Relaxed structures from a DFT study of gaseous MoMeCl3; name: trichloro(methyl)molybdenum

They can include metastable forms and fragments. An ion may have rearranged or come apart. Learned potentials proposed many of the starting structures.

The cation of MoMeCl3 (1 C, 3 Cl, 3 H and 1 Mo atoms, charge +1, doublet), relaxed in ωB97X-D3(BJ):
8
pbc="F F F"
Mo -0.287 0.06 0.886
C 0.404 -0.087 -1.008
H -0.502 0.094 -1.606
H 1.148 0.689 -1.209
H 0.79 -1.092 -1.204
Cl -1.164 2.032 1.033
Cl 1.474 -0.285 2.074
Cl -1.865 -1.411 1.034

The anion of MoMeCl3 (1 C, 3 Cl, 3 H and 1 Mo atoms, charge -1, quartet), relaxed in ωB97X-D3(BJ):
8
pbc="F F F"
Mo -0.368 0.027 0.97
C 0.441 -0.227 -0.954
H -0.327 -0.139 -1.727
H 1.252 0.482 -1.143
H 0.856 -1.246 -0.993
Cl -1.285 2.153 1.162
Cl 1.734 0.28 2.086
Cl -2.303 -1.33 0.599
